Relaxed surfaces of WZnAl2 (I4/mmm)

Miller indices refer to the conventional cell with roughly a = 3.7 Å, c = 8.3 Å. A slab's termination, or an adsorbate's site, needn't be the most stable one. Unless it was free, the lattice is the bulk crystal's, which may come from another functional.

A (001) slab (6 Al, 3 W and 3 Zn atoms), relaxed in RPBE with the first 6 atoms held:
12
Lattice="3.8174 0 0 0 3.8174 0 0 0 25.1768" pbc="T T F"
Al 1.909 0 6.138
Al 0 1.909 6.138
W 1.909 1.909 8.142
Zn 0 0 8.24
Al 1.909 0 10.295
Al 0 1.909 10.295
W 0 0 12.297
Zn 1.909 1.909 12.436
Al 1.909 0 14.5
Al 0 1.909 14.5
W 1.909 1.909 16.385
Zn 0 0 16.837

A (001) slab (6 Al, 3 W and 3 Zn atoms), relaxed in RPBE with the first 6 atoms held:
12
Lattice="3.8174 0 0 0 3.8174 0 0 0 25.1768" pbc="T T F"
Zn 0 0 5.791
W 1.909 1.909 6.241
Al 1.909 0 8.139
Al 0 1.909 8.139
W 0 0 10.295
Zn 1.909 1.909 10.295
Al 1.909 0 12.329
Al 0 1.909 12.329
Zn 0 0 14.386
W 1.909 1.909 14.493
Al 1.909 0 16.49
Al 0 1.909 16.49

A (001) slab with H added as an adsorbate (24 Al, 1 H, 12 W and 12 Zn atoms), relaxed in RPBE with the first 24 atoms held:
49
Lattice="7.6348 0 0 0 7.6348 0 0 0 25.1768" pbc="T T F"
Al 1.909 0 6.138
Al 5.726 0 6.138
Al 0 1.909 6.138
Al 3.817 1.909 6.138
Al 1.909 3.817 6.138
Al 5.726 3.817 6.138
Al 0 5.726 6.138
Al 3.817 5.726 6.138
W 1.909 1.909 8.142
W 5.726 1.909 8.142
W 1.909 5.726 8.142
W 5.726 5.726 8.142
Zn 0 0 8.24
Zn 3.817 0 8.24
Zn 0 3.817 8.24
Zn 3.817 3.817 8.24
Al 1.909 0 10.295
Al 5.726 0 10.295
Al 0 1.909 10.295
Al 3.817 1.909 10.295
Al 1.909 3.817 10.295
Al 5.726 3.817 10.295
Al 0 5.726 10.295
Al 3.817 5.726 10.295
W 3.821 0 12.303
W 7.631 0 12.303
W 0.005 3.817 12.311
W 3.812 3.817 12.311
Zn 1.909 1.911 12.421
Zn 5.726 1.91 12.43
Zn 1.909 5.724 12.421
Zn 5.726 5.725 12.43
Al 1.909 0 14.434
Al 5.726 0 14.51
Al 0 1.904 14.509
Al 3.818 1.904 14.509
Al 1.909 3.817 14.505
Al 5.726 3.817 14.477
Al 0 5.731 14.509
Al 3.818 5.731 14.509
W 1.909 1.814 16.407
W 5.726 1.968 16.394
W 5.726 5.666 16.394
W 1.909 5.821 16.407
Zn 3.974 0 16.847
Zn 7.478 0 16.847
Zn 0.063 3.817 16.815
Zn 3.755 3.817 16.815
H 1.909 0 17.211

A (001) slab with H added as an adsorbate (24 Al, 1 H, 12 W and 12 Zn atoms), relaxed in RPBE with the first 24 atoms held:
49
Lattice="7.6348 0 0 0 7.6348 0 0 0 25.1768" pbc="T T F"
Al 1.909 0 6.138
Al 5.726 0 6.138
Al 0 1.909 6.138
Al 3.817 1.909 6.138
Al 1.909 3.817 6.138
Al 5.726 3.817 6.138
Al 0 5.726 6.138
Al 3.817 5.726 6.138
W 1.909 1.909 8.142
W 5.726 1.909 8.142
W 1.909 5.726 8.142
W 5.726 5.726 8.142
Zn 0 0 8.24
Zn 3.817 0 8.24
Zn 0 3.817 8.24
Zn 3.817 3.817 8.24
Al 1.909 0 10.295
Al 5.726 0 10.295
Al 0 1.909 10.295
Al 3.817 1.909 10.295
Al 1.909 3.817 10.295
Al 5.726 3.817 10.295
Al 0 5.726 10.295
Al 3.817 5.726 10.295
W 0.003 0.003 12.31
W 3.818 0.005 12.303
W 0.005 3.818 12.303
W 3.811 3.811 12.309
Zn 1.903 1.903 12.431
Zn 5.734 1.912 12.428
Zn 1.912 5.734 12.428
Zn 5.724 5.724 12.426
Al 1.914 0.002 14.53
Al 5.73 0.002 14.487
Al 0.002 1.914 14.53
Al 3.835 1.894 14.468
Al 1.894 3.835 14.468
Al 5.73 3.822 14.495
Al 0.002 5.73 14.487
Al 3.822 5.73 14.495
W 5.679 1.912 16.376
W 1.912 5.679 16.376
W 5.748 5.748 16.376
W 1.945 1.945 16.458
Zn 7.616 3.817 16.82
Zn 3.85 3.85 16.807
Zn 3.817 7.616 16.82
Zn 7.606 7.606 16.828
H 1.052 1.052 17.74

A (001) slab (24 Al, 12 W and 12 Zn atoms), relaxed in RPBE with the first 24 atoms held:
48
Lattice="7.6348 0 0 0 7.6348 0 0 0 25.1768" pbc="T T F"
Al 1.909 0 6.138
Al 5.726 0 6.138
Al 0 1.909 6.138
Al 3.817 1.909 6.138
Al 1.909 3.817 6.138
Al 5.726 3.817 6.138
Al 0 5.726 6.138
Al 3.817 5.726 6.138
W 1.909 1.909 8.142
W 5.726 1.909 8.142
W 1.909 5.726 8.142
W 5.726 5.726 8.142
Zn 0 0 8.24
Zn 3.817 0 8.24
Zn 0 3.817 8.24
Zn 3.817 3.817 8.24
Al 1.909 0 10.295
Al 5.726 0 10.295
Al 0 1.909 10.295
Al 3.817 1.909 10.295
Al 1.909 3.817 10.295
Al 5.726 3.817 10.295
Al 0 5.726 10.295
Al 3.817 5.726 10.295
W -0.001 0 12.299
W 3.818 0 12.299
W 0.001 3.817 12.299
W 3.817 3.817 12.299
Zn 1.909 1.908 12.436
Zn 5.726 1.909 12.437
Zn 1.909 5.727 12.436
Zn 5.726 5.726 12.437
Al 1.909 0 14.499
Al 5.726 0 14.502
Al 0 1.909 14.5
Al 3.817 1.909 14.5
Al 1.909 3.817 14.501
Al 5.726 3.817 14.498
Al 0 5.726 14.5
Al 3.817 5.726 14.5
W 1.909 1.905 16.386
W 5.726 1.913 16.387
W 1.909 5.729 16.386
W 5.726 5.722 16.387
Zn 3.821 0 16.835
Zn 7.631 0 16.835
Zn 0.004 3.817 16.837
Zn 3.813 3.817 16.837
